Relaxed point defects in Na3LiHf2S6 (C2/m)

Each is one defect in a periodic cell, named by the atoms that it adds and removes. Nearby atoms may have rearranged, and its site needn't be the most stable one. Unless it was free, the lattice is the bulk crystal's, which may come from another functional.

P in place of one S atom (Hf8Li4Na12PS23, charge +1), loosely relaxed in r2SCAN:
48
Lattice="-5.3911 -5.6995 6.3869 -5.3911 5.6995 6.3869 -7.8339 -5.6995 -6.4094" pbc="T T T"
Na -8.783 -3.902 -3.209
P -7.056 -5.788 -1.584
S -11.128 -7.75 -1.483
S -11.1 -3.725 -1.487
S -4.477 -3.58 -1.408
S -7.785 -2.121 -1.42
Hf -9.891 -1.974 -0.061
Na -9.943 -5.725 0.03
Hf -3.29 -2.025 -0.007
Na -6.584 -0.026 -0.014
Hf -6.548 -3.749 0.098
S -12.016 -2.063 1.337
S -12.039 -9.375 1.356
S -8.706 -3.676 1.449
S -9.061 -0.022 1.399
S -8.819 -7.752 1.472
S -12.399 -5.714 1.455
S -5.339 -2.012 1.496
S -2.313 -0.088 1.592
Li -11.186 -0.023 2.548
Li -14.386 -5.652 2.986
Na -11.007 -7.491 3.205
Na -4.339 -3.937 3.208
Na -10.99 -3.809 3.238
Na -14.165 -1.879 3.214
Na -7.667 -1.727 3.15
Na -7.699 1.765 3.201
Li -7.636 -5.496 3.29
Li -4.239 -0.151 3.371
S -10.621 -1.275 4.668
S -16.122 -5.733 4.833
S -6.698 -3.609 4.943
S -6.248 -0.011 4.881
S -6.59 3.628 4.932
S -9.503 -5.64 4.973
S -13.2 -3.694 4.998
Hf -15.303 -3.813 6.314
Hf -5.384 1.907 6.344
Hf -5.389 -1.905 6.371
Na -8.772 -0.012 6.388
Hf -8.518 -4.03 6.628
Hf -12.151 -1.937 6.559
S -10.718 -3.626 7.723
S -7.501 -2.04 7.802
S -7.462 2.008 7.83
S -11.197 -0.004 8
Na -9.727 -1.823 9.584
Na -10.743 -0.022 12.658

P in place of one S atom (Hf8Li4Na12PS23, charge +3), loosely relaxed in r2SCAN:
48
Lattice="-5.3911 -5.6995 6.3869 -5.3911 5.6995 6.3869 -7.8339 -5.6995 -6.4094" pbc="T T T"
Na -8.747 -4.106 -3.415
S -11.125 -7.666 -1.462
S -7.396 -5.793 -1.487
S -10.445 -3.451 -1.365
P -8.559 -2.802 -0.569
Hf -3.341 -1.856 -0.12
Na -9.922 -5.724 0.047
Hf -6.341 -4.151 0.063
Hf -10.403 -1.33 0.165
S -5.453 -2.067 1.265
S -11.999 -9.305 1.401
S -8.554 -3.68 1.364
S -2.515 -0.045 1.426
S -12.415 -5.662 1.516
S -12.266 -2.011 1.517
S -9.076 0.121 1.53
Li -4.555 -0.178 2.818
Li -14.445 -5.413 2.969
Na -10.881 -7.478 3.11
Na -10.975 -3.894 3.149
Li -7.527 -6.115 3.245
Na -4.471 -3.813 3.183
Na -14.39 -1.78 3.226
Na -7.629 -1.736 3.155
Na -7.575 1.789 3.186
Li -10.815 0.073 3.402
S -9.495 -5.712 4.786
S -16.27 -5.506 4.811
S -13.236 -3.701 4.912
S -6.6 -3.573 4.913
S -9.884 -2.088 4.887
S -6.079 0.083 4.876
S -9.886 1.993 4.867
S -6.532 3.61 4.954
Na -12.067 -5.741 6.295
Na -5.55 -5.612 6.35
Hf -8.665 -3.762 6.345
Hf -11.948 -2.069 6.322
Na -8.611 -0.083 6.299
Hf -15.315 -3.565 6.381
Hf -5.402 -1.906 6.386
Hf -5.609 1.887 6.559
S -10.773 -3.745 7.78
S -7.467 -2.077 7.825
S -14.035 -2.014 7.826
S -7.622 2.005 7.827
S -11.012 -0.187 7.931
Na -9.618 -1.941 9.6

P in place of one S atom (Hf8Li4Na12PS23, atomic moments summing to 0.5 μB), loosely relaxed in r2SCAN:
48
Lattice="-5.3911 -5.6995 6.3869 -5.3911 5.6995 6.3869 -7.8339 -5.6995 -6.4094" pbc="T T T"
Na -8.856 -3.873 -3.241
S -11.122 -7.732 -1.464
P -7.316 -5.685 -1.549
S -11.119 -3.666 -1.48
S -4.529 -3.649 -1.415
S -7.808 -2.016 -1.438
Hf -9.913 -1.932 -0.062
Na -9.974 -5.687 0.018
Hf -3.326 -1.928 0.005
Na -6.603 0.009 0.008
Hf -6.588 -3.739 0.051
S -12.015 -9.354 1.378
S -8.727 -7.727 1.402
S -8.715 -3.657 1.399
S -12.017 -2.034 1.385
S -9.095 -0.004 1.444
S -12.41 -5.699 1.458
S -5.381 -2.001 1.478
S -2.438 0.004 1.472
Li -11.217 -0.025 2.654
Li -4.36 0.031 3.13
Na -10.962 -7.502 3.181
Na -10.957 -3.891 3.176
Na -4.335 -3.908 3.194
Na -14.26 -1.813 3.161
Na -7.696 -1.773 3.197
Na -7.708 1.783 3.194
Li -14.198 -5.713 3.259
Li -7.58 -5.684 3.299
S -16.144 -5.693 4.861
S -9.529 -5.686 4.9
S -13.194 -3.677 4.944
S -6.613 -3.64 4.929
S -6.225 0.011 4.888
S -6.614 3.647 4.928
S -9.918 -2.046 4.971
Na -5.413 -5.698 6.333
Hf -15.289 -3.761 6.33
Hf -8.708 -3.77 6.401
Hf -11.993 -1.949 6.43
Hf -5.412 -1.922 6.366
Na -8.722 0.004 6.393
Hf -5.404 1.934 6.366
S -7.487 -2.034 7.811
S -7.483 2.048 7.812
S -10.769 -3.686 7.872
S -11.173 0.004 7.924
Na -9.724 -1.779 9.581

P in place of one S atom (Hf8Li4Na12PS23, charge +2, atomic moments summing to 0.5 μB), relaxed in r2SCAN:
48
Lattice="-5.3911 -5.6995 6.3869 -5.3911 5.6995 6.3869 -7.8339 -5.6995 -6.4094" pbc="T T T"
Na -8.918 -4 -3.237
S -7.395 -5.738 -1.5
S -11.14 -7.721 -1.444
S -11.165 -3.606 -1.422
P -8.019 -2.416 -0.84
Na -9.916 -5.676 -0.051
Hf -13.235 -7.643 -0.009
Hf -6.215 -4.06 0.005
Hf -3.265 -1.887 -0.013
Hf -10.337 -1.668 0.003
Na -6.595 0.012 0.029
S -8.58 -3.401 0.957
S -8.693 -7.714 1.416
S -5.382 -2.092 1.366
S -12.032 -9.333 1.457
S -12.402 -5.699 1.491
S -12.169 -2.036 1.527
S -9.139 0.027 1.456
S -2.497 -0.015 1.485
Li -14.491 -5.481 2.876
Na -10.87 -7.493 3.136
Na -7.643 -1.783 3.143
Na -7.59 1.775 3.142
Na -11.057 -3.944 3.219
Na -4.389 -3.858 3.205
Na -14.346 -1.809 3.221
Li -10.967 -0.039 3.178
Li -4.356 -0.014 3.19
Li -7.48 -5.993 3.447
S -16.227 -5.604 4.819
S -9.535 -5.723 4.863
S -6.611 -3.643 4.932
S -9.901 -2.089 4.902
S -6.215 -0.013 4.891
S -9.781 1.992 4.863
S -13.238 -3.698 4.952
S -6.584 3.647 4.952
Hf -11.994 -2.016 6.341
Na -5.477 -5.649 6.42
Hf -8.695 -3.773 6.36
Hf -15.331 -3.685 6.411
Na -8.623 -0.08 6.351
Hf -5.431 1.865 6.388
S -10.785 -3.681 7.806
S -7.486 -2.075 7.841
S -7.52 2.025 7.808
S -11.113 -0.128 7.963
Na -9.714 -1.848 9.575

P in place of one S atom (Hf16Li8Na24PS47, charge -1), relaxed in r2SCAN:
96
Lattice="-13.225 0 -0.0225 2.0848 11.3991 -6.3925 2.0848 -11.3991 -6.3925" pbc="T T T"
Na -9.052 -0.001 -12.788
S -7.848 -2.059 -11.385
S -1.239 -2.041 -11.364
S -1.238 2.038 -11.364
S -7.847 2.057 -11.385
S -4.911 -0.002 -11.319
S 1.693 -0.001 -11.307
Li -10.095 -5.692 -9.595
Na -6.804 -3.912 -9.597
Na -0.192 -3.915 -9.591
Na -3.481 -1.79 -9.591
Na 3.12 -1.813 -9.592
Li -6.761 -0.006 -9.569
Li -0.17 -0.001 -9.58
Na -3.48 1.786 -9.593
Na 3.127 1.811 -9.594
Na -6.805 3.909 -9.596
Na -0.192 3.913 -9.591
Li -10.095 5.689 -9.595
P -8.717 -0.002 -7.955
S -9.038 -7.743 -7.856
S -5.365 -5.708 -7.89
S 1.233 -5.708 -7.884
S -5.715 -2.065 -7.851
S -2.062 -0.001 -7.889
S -5.714 2.062 -7.851
S -5.365 5.705 -7.89
S 1.233 5.706 -7.884
S -9.038 7.741 -7.856
S -2.429 -7.754 -7.839
S -9.047 -3.697 -7.841
S -2.435 -3.657 -7.826
S 0.872 -2.057 -7.829
S 0.873 2.055 -7.829
S -9.047 3.696 -7.841
S -2.435 3.654 -7.826
S -2.429 7.751 -7.839
Hf -7.877 -1.828 -6.482
Hf -7.876 1.825 -6.482
Hf -7.838 -9.475 -6.416
Hf -1.224 -9.483 -6.405
Hf -4.528 -7.62 -6.404
Hf 2.086 -7.621 -6.4
Na -7.827 -5.699 -6.388
Na -1.231 -5.7 -6.408
Hf -11.125 -3.774 -6.415
Hf -4.574 -3.77 -6.376
Hf -1.227 -1.94 -6.402
Na -4.541 -0.001 -6.419
Na 2.074 -0.001 -6.385
Hf -1.226 1.938 -6.403
Hf -11.125 3.771 -6.415
Hf -4.575 3.767 -6.376
Na -7.827 5.696 -6.388
Na -1.231 5.697 -6.408
Hf -4.529 7.618 -6.404
Hf 2.085 7.619 -6.4
Hf -7.838 9.472 -6.415
Hf -1.224 9.481 -6.404
S -6.627 -7.753 -4.97
S -0.024 -7.748 -4.972
S -6.624 -3.667 -4.965
S -0.022 -3.664 -4.961
S -9.947 -2.067 -4.968
S -3.325 -2.043 -4.963
S -3.325 2.04 -4.963
S -9.947 2.064 -4.969
S -6.624 3.664 -4.964
S -0.021 3.66 -4.961
S -0.024 7.745 -4.973
S -6.627 7.751 -4.97
S -10.312 -5.713 -4.921
S -3.675 -5.716 -4.912
S -6.99 -0.002 -4.901
S -0.391 -0.001 -4.912
S -10.312 5.71 -4.922
S -3.675 5.714 -4.912
Li -5.582 -5.675 -3.229
Na -8.861 -3.914 -3.225
Na -2.269 -3.917 -3.204
Na -5.587 -1.801 -3.227
Na 1.037 -1.789 -3.212
Li -8.888 -0.001 -3.238
Li -2.27 -0.001 -3.215
Na -5.585 1.795 -3.226
Na 1.037 1.787 -3.21
Na -8.861 3.912 -3.226
Na -2.269 3.914 -3.205
Li -5.582 5.672 -3.229
S -7.821 -2.048 -1.451
S -10.762 -0.001 -1.514
S -4.153 -0.002 -1.509
S -7.821 2.046 -1.452
S -1.205 -2.041 -1.441
S -1.205 2.039 -1.441
Na -6.617 -0.001 -0.021

In in place of one Hf atom (Hf7InLi4Na12S24, charge -1), relaxed in r2SCAN:
48
Lattice="-5.3911 -5.6995 6.3869 -5.3911 5.6995 6.3869 -7.8339 -5.6995 -6.4094" pbc="T T T"
Na -8.866 -3.895 -3.245
S -11.065 -7.753 -1.471
S -7.448 -5.697 -1.5
S -11.119 -3.637 -1.455
S -7.812 -2.051 -1.456
S -4.515 -3.651 -1.442
Na -13.218 -11.374 -0.027
In -13.22 -7.62 -0.024
Na -9.944 -5.704 -0.009
Hf -6.615 -3.78 -0.013
Hf -9.913 -1.918 -0.018
Hf -3.304 -1.917 -0.01
S -8.711 -3.652 1.419
S -12.01 -2.026 1.404
S -5.409 -2.049 1.422
S -11.961 -9.43 1.462
S -12.373 -5.633 1.505
S -9.055 -0.012 1.469
S -2.5 -0.001 1.491
Li -14.282 -5.776 3.114
Li -10.994 0.056 3.121
Na -10.977 -7.49 3.155
Li -7.615 -5.635 3.246
Na -10.963 -3.899 3.179
Na -4.355 -3.893 3.222
Na -14.254 -1.783 3.166
Na -7.636 -1.79 3.202
Li -4.344 -0.037 3.23
Na -7.656 1.8 3.187
S -16.108 -5.705 4.867
S -9.557 -5.71 4.892
S -6.652 -3.728 4.901
S -13.2 -3.639 4.941
S -9.912 -2.037 4.931
S -6.241 0.065 4.853
S -6.601 3.677 4.952
Na -12.003 -5.698 6.366
Hf -15.309 -3.766 6.381
Hf -8.697 -3.765 6.368
Hf -11.999 -1.934 6.375
Na -8.669 -0.005 6.37
Hf -5.393 1.917 6.384
S -10.806 -3.647 7.81
S -7.545 -2.054 7.832
S -14.089 -2.039 7.814
S -7.498 2.061 7.816
S -11.165 0.007 7.862
Na -9.752 -1.782 9.575

In in place of one Hf atom (Hf7InLi4Na12S24, charge +1), relaxed in r2SCAN:
48
Lattice="-5.3911 -5.6995 6.3869 -5.3911 5.6995 6.3869 -7.8339 -5.6995 -6.4094" pbc="T T T"
Na -8.976 -3.931 -3.176
S -7.45 -5.711 -1.526
S -4.518 -3.646 -1.463
S -7.795 -2.085 -1.491
S -11.132 -3.682 -1.44
S -11.255 -8.072 -0.924
Hf -9.902 -2 -0.064
Na -6.544 -0.055 -0.052
Na -9.955 -5.742 0.04
Hf -6.599 -3.768 -0.02
Hf -13.225 -3.701 0.027
Hf -3.31 -1.931 -0.003
S -11.812 -9.084 0.877
S -8.697 -3.678 1.404
S -5.402 -2.065 1.44
S -11.987 -1.972 1.399
S -12.43 -5.622 1.481
S -2.491 -0.01 1.521
S -9.019 -0.094 1.556
Li -4.571 0.275 2.912
Na -10.948 -7.467 3.115
Li -14.273 -5.788 3.127
Na -10.892 -3.901 3.134
Na -14.165 -1.778 3.11
Li -7.626 -5.623 3.237
Na -7.606 -1.83 3.184
Na -7.699 1.869 3.203
Na -4.363 -3.92 3.251
Li -10.765 -0.293 3.453
S -6.278 0.189 4.748
S -16.037 -5.746 4.868
S -9.548 -5.717 4.89
S -13.084 -3.651 4.851
S -6.676 -3.67 4.937
S -9.879 -2.037 4.951
S -6.609 3.707 4.978
Na -5.36 -5.644 6.329
In -5.87 -1.618 6.349
Hf -14.921 -4.009 6.381
Hf -8.72 -3.83 6.377
Hf -11.959 -1.871 6.391
Na -8.747 0.044 6.418
S -10.823 -3.66 7.8
S -14.033 -2.079 7.788
S -7.669 -2.063 7.95
S -11.166 0.012 7.872
S -7.504 2.073 7.851
Na -9.822 -1.778 9.639

In in place of one Hf atom (Hf7InLi4Na12S24, atomic moments summing to 0.6 μB), relaxed in r2SCAN:
48
Lattice="-5.3911 -5.6995 6.3869 -5.3911 5.6995 6.3869 -7.8339 -5.6995 -6.4094" pbc="T T T"
Na -8.883 -3.901 -3.236
S -7.455 -5.7 -1.503
S -7.803 -2.065 -1.464
S -11.123 -3.66 -1.444
S -4.518 -3.656 -1.445
S -11.113 -7.869 -1.283
Na -9.942 -5.719 0.031
Hf -6.608 -3.769 -0.006
Hf -13.222 -3.748 0.017
Hf -9.918 -1.96 -0.047
Hf -3.302 -1.929 -0.013
S -11.928 -9.307 1.251
S -8.704 -3.652 1.421
S -12.005 -1.998 1.409
S -5.409 -2.043 1.429
S -12.39 -5.613 1.513
S -9.083 -0.04 1.529
S -2.492 -0.003 1.496
Li -4.544 0.187 2.953
Na -10.955 -7.486 3.133
Li -14.291 -5.818 3.094
Na -10.934 -3.898 3.158
Na -4.354 -3.899 3.232
Na -14.261 -1.772 3.163
Na -7.629 -1.796 3.199
Na -7.68 1.83 3.204
Li -7.598 -5.539 3.288
Li -10.825 -0.227 3.404
S -6.252 0.108 4.813
S -16.068 -5.735 4.856
S -9.566 -5.72 4.893
S -6.677 -3.729 4.883
S -13.161 -3.628 4.902
S -9.904 -2.037 4.94
S -6.602 3.678 4.963
Na -5.372 -5.672 6.344
In -5.558 -1.79 6.341
Na -11.998 -5.715 6.352
Hf -15.132 -3.883 6.381
Hf -8.696 -3.805 6.357
Hf -11.989 -1.898 6.399
Na -8.681 0.013 6.388
S -10.808 -3.66 7.808
S -14.059 -2.068 7.812
S -7.506 2.066 7.836
S -7.575 -2.058 7.851
S -11.16 0.013 7.868
Na -9.772 -1.785 9.594

Sc in place of one Hf atom (Hf7Li4Na12S24Sc, charge +1), loosely relaxed in r2SCAN:
48
Lattice="-5.3911 -5.6995 6.3869 -5.3911 5.6995 6.3869 -7.8339 -5.6995 -6.4094" pbc="T T T"
Na -8.992 -3.928 -3.175
S -7.454 -5.705 -1.522
S -4.528 -3.645 -1.468
S -7.803 -2.085 -1.496
S -11.141 -3.696 -1.446
S -11.27 -8.058 -0.916
Hf -9.92 -2.02 -0.063
Na -6.537 -0.052 -0.058
Hf -6.601 -3.755 -0.018
Hf -13.247 -3.735 0.016
Hf -3.31 -1.929 -0.02
Na -9.945 -5.733 0.05
S -11.83 -9.065 0.867
S -8.699 -3.671 1.408
S -5.399 -2.056 1.439
S -11.992 -1.981 1.397
S -12.449 -5.625 1.478
S -9.02 -0.087 1.54
S -2.487 0.001 1.51
Li -4.573 0.293 2.921
Na -10.947 -7.455 3.119
Li -14.305 -5.808 3.096
Na -10.906 -3.905 3.128
Na -14.152 -1.771 3.103
Na -4.366 -3.919 3.245
Na -7.615 -1.823 3.183
Na -7.668 1.861 3.216
Li -7.601 -5.61 3.297
Li -10.777 -0.298 3.444
S -6.277 0.141 4.809
S -16.048 -5.738 4.88
S -9.549 -5.704 4.895
S -13.097 -3.658 4.855
S -6.674 -3.656 4.937
S -9.895 -2.029 4.943
S -6.605 3.711 4.969
Na -5.367 -5.655 6.33
Hf -14.916 -4.005 6.375
Hf -8.693 -3.792 6.379
Hf -11.959 -1.875 6.399
Sc -5.773 -1.684 6.37
Na -8.748 0.05 6.416
S -10.823 -3.663 7.8
S -14.045 -2.095 7.785
S -7.631 -2.044 7.912
S -11.176 0.012 7.873
S -7.509 2.086 7.858
Na -9.798 -1.797 9.616

Sc in place of one Hf atom (Hf15Li8Na24S48Sc, charge -1), relaxed in r2SCAN:
96
Lattice="-13.225 0 -0.0225 2.0848 11.3991 -6.3925 2.0848 -11.3991 -6.3925" pbc="T T T"
S -7.851 -2.054 -11.366
S -1.24 -2.064 -11.357
S -1.249 2.029 -11.364
S -4.889 -0.019 -11.319
S 1.697 -0.013 -11.296
S -7.824 1.992 -11.346
Li -6.808 0.032 -9.653
Li -10.077 -5.745 -9.553
Li -3.48 -5.709 -9.589
Na -6.791 -3.923 -9.602
Na -0.159 -3.914 -9.589
Na -3.499 -1.791 -9.602
Na 3.114 -1.786 -9.586
Li -0.181 -0.004 -9.594
Na -10.085 1.793 -9.632
Na -3.492 1.777 -9.608
Na -6.809 3.898 -9.631
Na -0.193 3.895 -9.617
S -9.002 -7.756 -7.866
S -5.367 -5.704 -7.891
S 1.236 -5.668 -7.906
S -8.669 0.001 -7.901
S -2.068 0.002 -7.889
S -5.371 5.688 -7.897
S 1.249 5.692 -7.888
S -2.428 -7.745 -7.838
S -2.427 -3.654 -7.839
S -9.035 -3.648 -7.85
S -5.737 -2.049 -7.839
S 0.879 -2.033 -7.824
S -5.734 2.047 -7.841
S 0.877 2.044 -7.83
S -9.041 3.647 -7.846
S -2.426 3.651 -7.837
S -9.042 7.748 -7.841
S -2.426 7.73 -7.834
Hf -7.879 -9.455 -6.409
Hf -1.179 -9.456 -6.398
Hf -4.528 -7.655 -6.404
Sc -11.138 -7.626 -6.415
Na -7.852 -5.707 -6.401
Na -1.204 -5.705 -6.408
Hf -4.528 -3.781 -6.404
Hf 2.083 -3.832 -6.392
Hf -7.846 -1.927 -6.403
Hf -1.21 -1.928 -6.405
Na -4.528 -0.005 -6.404
Na 2.085 -0.001 -6.392
Hf -7.835 1.917 -6.411
Hf -1.222 1.918 -6.398
Hf -4.528 3.773 -6.403
Hf 2.084 3.776 -6.393
Na -7.846 5.697 -6.418
Na -1.211 5.696 -6.394
Hf -4.529 7.611 -6.404
Hf 2.086 7.62 -6.394
Hf -7.83 9.481 -6.402
Hf -1.226 9.482 -6.406
Na -4.53 11.388 -6.404
S -6.626 -7.746 -4.969
S -6.63 -3.654 -4.969
S -0.022 -3.647 -4.958
S -9.935 -2.034 -4.984
S -3.319 -2.049 -4.969
S -9.934 2.045 -4.979
S -3.322 2.046 -4.966
S -0.015 3.647 -4.963
S -6.63 3.651 -4.973
S -6.629 7.729 -4.973
S -0.014 7.746 -4.968
S -0.053 -7.756 -4.943
S -10.292 -5.666 -4.902
S -3.689 -5.704 -4.917
S -6.988 0.002 -4.918
S -0.387 0.001 -4.907
S -10.304 5.693 -4.922
S -3.684 5.689 -4.911
Li 1.01 -5.777 -3.269
Li -5.576 -5.708 -3.219
Na -8.896 -3.915 -3.218
Na -2.266 -3.923 -3.206
Na -12.17 -1.787 -3.222
Na -5.558 -1.79 -3.207
Li -8.875 -0.004 -3.213
Li -2.249 0.033 -3.154
Na -5.565 1.78 -3.199
Na 1.03 1.793 -3.176
Na -8.865 3.896 -3.192
Na -2.246 3.897 -3.178
S -7.816 -2.064 -1.45
S -10.752 -0.014 -1.511
S -4.168 -0.019 -1.488
S -1.234 1.993 -1.46
S -1.206 -2.055 -1.441
S -7.808 2.03 -1.444
Na -0.001 0.001 -0.001

Bi in place of one Hf atom (BiHf7Li4Na12S24, charge +1), loosely relaxed in r2SCAN:
48
Lattice="-5.3911 -5.6995 6.3869 -5.3911 5.6995 6.3869 -7.8339 -5.6995 -6.4094" pbc="T T T"
Na -8.866 -3.92 -3.206
S -11.063 -7.763 -1.495
S -7.443 -5.682 -1.498
S -11.129 -3.635 -1.472
S -7.811 -2.024 -1.458
S -4.516 -3.651 -1.437
Hf -9.92 -1.945 -0.051
Na -9.918 -5.689 -0.047
Hf -6.608 -3.75 -0.012
Hf -3.312 -1.942 0.018
S -11.97 -9.395 1.426
S -8.706 -7.727 1.413
S -8.704 -3.649 1.409
S -12.004 -2.057 1.428
S -5.413 -2.022 1.43
S -12.376 -5.647 1.487
S -9.151 0.006 1.497
S -2.494 -0.008 1.495
Li -7.771 -5.811 2.95
Na -14.223 -1.75 3.15
Li -4.391 0.039 3.121
Na -10.952 -7.497 3.182
Li -14.228 -5.687 3.226
Na -10.901 -3.896 3.185
Na -4.353 -3.919 3.18
Na -7.661 -1.792 3.178
Na -7.712 1.808 3.171
Li -10.834 -0.113 3.419
S -16.119 -5.701 4.868
S -9.459 -5.682 4.864
S -6.644 -3.691 4.93
S -13.188 -3.644 4.915
S -9.911 -2.029 4.947
S -6.24 0.06 4.873
S -6.615 3.643 4.931
Hf -15.24 -3.807 6.341
Na -11.998 -5.694 6.372
Na -5.395 -5.702 6.378
Hf -8.757 -3.802 6.413
Hf -12.006 -1.887 6.372
Bi -5.392 -1.938 6.381
Na -8.691 0.011 6.402
Hf -5.389 2.019 6.382
S -10.816 -3.644 7.832
S -7.484 2.07 7.83
S -7.548 -2.056 7.862
S -11.169 0.011 7.859
Na -9.782 -1.749 9.605

Bi in place of one Hf atom (BiHf7Li4Na12S24, atomic moments summing to 0.6 μB), loosely relaxed in r2SCAN:
48
Lattice="-5.3911 -5.6995 6.3869 -5.3911 5.6995 6.3869 -7.8339 -5.6995 -6.4094" pbc="T T T"
Na -8.868 -3.932 -3.207
S -11.001 -7.798 -1.495
S -7.431 -5.706 -1.493
S -11.124 -3.655 -1.455
S -7.8 -2.062 -1.467
Na -13.212 -11.385 -0.009
Bi -13.209 -7.636 -0.019
Na -9.909 -5.71 -0.02
Hf -6.603 -3.775 -0.003
Hf -13.214 -3.729 -0.019
Hf -9.885 -1.951 -0.036
Hf -3.329 -1.948 0.024
Na -6.609 -0.027 -0.011
S -8.701 -3.668 1.415
S -11.991 -2.023 1.415
S -11.91 -9.476 1.488
S -12.355 -5.604 1.528
S -5.411 -2.057 1.454
S -9.049 -0.035 1.478
S -2.496 -0.024 1.507
Li -11.009 -0.019 3.098
Li -4.39 0.109 3.143
Na -10.944 -7.498 3.179
Li -14.247 -5.638 3.183
Na -10.9 -3.892 3.184
Na -4.329 -3.929 3.193
Na -14.214 -1.783 3.153
Na -7.655 -1.807 3.202
Na -7.698 1.816 3.196
Li -7.572 -5.703 3.305
S -6.245 0.101 4.847
S -16.101 -5.722 4.87
S -9.551 -5.728 4.906
S -6.681 -3.779 4.893
S -13.169 -3.668 4.926
S -9.904 -2.054 4.958
S -9.898 2.034 4.96
S -6.609 3.684 4.966
Hf -15.237 -3.813 6.37
Hf -8.746 -3.814 6.398
Hf -12 -1.928 6.382
Na -8.695 -0.007 6.392
S -10.821 -3.673 7.837
S -14.088 -2.053 7.808
S -7.474 2.047 7.825
S -7.593 -2.089 7.873
S -11.17 -0.009 7.873
Na -9.781 -1.785 9.606

Bi in place of one Hf atom (BiHf15Li8Na24S48, charge -1), relaxed in r2SCAN:
96
Lattice="-13.225 0 -0.0225 2.0848 11.3991 -6.3925 2.0848 -11.3991 -6.3925" pbc="T T T"
Na -9.044 0.01 -12.783
Na -2.441 -0.014 -12.781
S -7.84 -2.045 -11.356
S -1.245 -2.05 -11.352
S -4.834 -0.04 -11.305
S 1.686 -0.014 -11.282
S -7.713 1.896 -11.265
S -1.289 2.018 -11.342
Li -3.473 -5.69 -9.574
Li 3.098 -5.596 -9.622
Na -6.778 -3.896 -9.582
Na -0.202 -3.84 -9.592
Na -3.475 -1.79 -9.588
Na 3.12 -1.77 -9.585
Li -6.765 0.006 -9.625
Li -0.185 0.03 -9.574
Na -10.081 1.803 -9.629
Na -3.504 1.802 -9.586
Na -6.803 3.932 -9.617
Na -0.252 3.907 -9.566
S 1.209 -5.515 -7.959
S -8.849 -7.774 -7.908
S -5.361 -5.685 -7.882
S -8.661 0.029 -7.901
S -2.079 0.026 -7.872
S -5.367 5.707 -7.895
S 1.241 5.714 -7.875
S -2.431 -7.725 -7.827
S -9.027 -3.61 -7.84
S -2.424 -3.635 -7.822
S -5.725 -2.014 -7.836
S 0.871 -1.954 -7.812
S -5.721 2.066 -7.83
S 0.875 2.07 -7.808
S -9.037 3.665 -7.844
S -2.432 3.676 -7.82
S -2.424 7.727 -7.829
S -9.043 7.76 -7.839
Hf -7.811 -9.47 -6.4
Hf -1.245 -9.475 -6.381
Bi -11.126 -7.62 -6.405
Hf -4.525 -7.645 -6.391
Na -7.842 -5.685 -6.402
Na -1.207 -5.691 -6.377
Hf -4.526 -3.763 -6.395
Hf -11.139 -3.736 -6.41
Hf -7.836 -1.89 -6.4
Hf -1.219 -1.896 -6.388
Na -11.134 0.046 -6.41
Na -4.52 0.014 -6.379
Hf -7.827 1.937 -6.407
Hf -1.228 1.939 -6.377
Hf -11.135 3.796 -6.405
Hf -4.524 3.795 -6.391
Na -7.831 5.711 -6.425
Na -1.212 5.706 -6.372
Hf -11.132 7.635 -6.406
Hf -4.525 7.62 -6.397
Hf -7.813 9.487 -6.386
Hf -1.234 9.49 -6.403
S -6.616 -7.724 -4.953
S -6.631 -3.626 -4.969
S -9.923 -1.953 -4.977
S -3.326 -2.034 -4.96
S -9.924 2.068 -4.974
S -3.33 2.077 -4.953
S -6.622 3.674 -4.968
S -6.622 7.723 -4.961
S -0.01 7.754 -4.955
S -0.195 -7.779 -4.876
S -3.691 -5.683 -4.907
S -0.021 -3.613 -4.949
S -6.974 0.028 -4.908
S -0.391 0.029 -4.887
S -0.011 3.667 -4.945
S -10.29 5.716 -4.918
S -3.683 5.711 -4.897
S -10.26 -5.517 -4.835
Li -5.578 -5.692 -3.217
Li 1.038 -5.641 -3.201
Na -2.261 -3.901 -3.199
Na -8.857 -3.841 -3.204
Na -12.164 -1.762 -3.214
Na -5.562 -1.784 -3.202
Li -8.866 0.026 -3.207
Na -12.172 1.809 -3.181
Na -5.551 1.805 -3.185
Na -8.801 3.916 -3.218
Na -2.251 3.938 -3.158
Li -2.228 0.045 -3.068
S -10.736 -0.015 -1.497
S -4.218 -0.04 -1.478
S -1.336 1.893 -1.511
S -7.801 -2.051 -1.44
S -1.202 -2.039 -1.431
S -7.761 2.022 -1.438

Sb in place of one Hf atom (Hf7Li4Na12S24Sb, charge +1), loosely relaxed in r2SCAN:
48
Lattice="-5.3911 -5.6995 6.3869 -5.3911 5.6995 6.3869 -7.8339 -5.6995 -6.4094" pbc="T T T"
Na -8.871 -3.906 -3.208
S -7.441 -5.678 -1.499
S -11.13 -3.631 -1.47
S -7.818 -2.018 -1.451
S -11.154 -7.728 -1.44
S -4.51 -3.651 -1.443
Na -9.914 -5.684 -0.041
Hf -13.221 -3.697 -0.025
Hf -6.605 -3.741 -0.012
Hf -9.921 -1.939 -0.044
Hf -3.313 -1.94 0.013
S -12.05 -9.303 1.371
S -8.705 -7.736 1.425
S -12.39 -5.723 1.438
S -8.705 -3.644 1.415
S -12.015 -2.068 1.43
S -5.41 -2.013 1.425
S -9.162 0.02 1.503
S -2.485 0.001 1.487
Li -7.779 -5.856 2.944
Na -10.96 -7.504 3.183
Li -14.255 -5.731 3.188
Na -10.928 -3.916 3.181
Na -4.35 -3.901 3.18
Na -7.655 -1.798 3.181
Na -14.248 -1.746 3.154
Li -4.359 -0.01 3.163
Na -7.68 1.783 3.172
Li -10.83 -0.169 3.421
S -16.128 -5.691 4.873
S -9.449 -5.67 4.858
S -13.219 -3.63 4.921
S -9.913 -2.038 4.937
S -6.222 -0.014 4.922
S -6.606 3.627 4.931
S -6.561 -3.606 4.979
Na -12.002 -5.68 6.37
Na -5.393 -5.699 6.377
Hf -15.261 -3.803 6.358
Hf -8.731 -3.798 6.391
Hf -12.007 -1.887 6.372
Sb -5.398 -1.911 6.382
Na -8.692 0.01 6.401
S -10.78 -3.628 7.823
S -7.464 -2.026 7.81
S -7.481 2.073 7.828
S -11.17 0.013 7.859
Na -9.762 -1.745 9.6
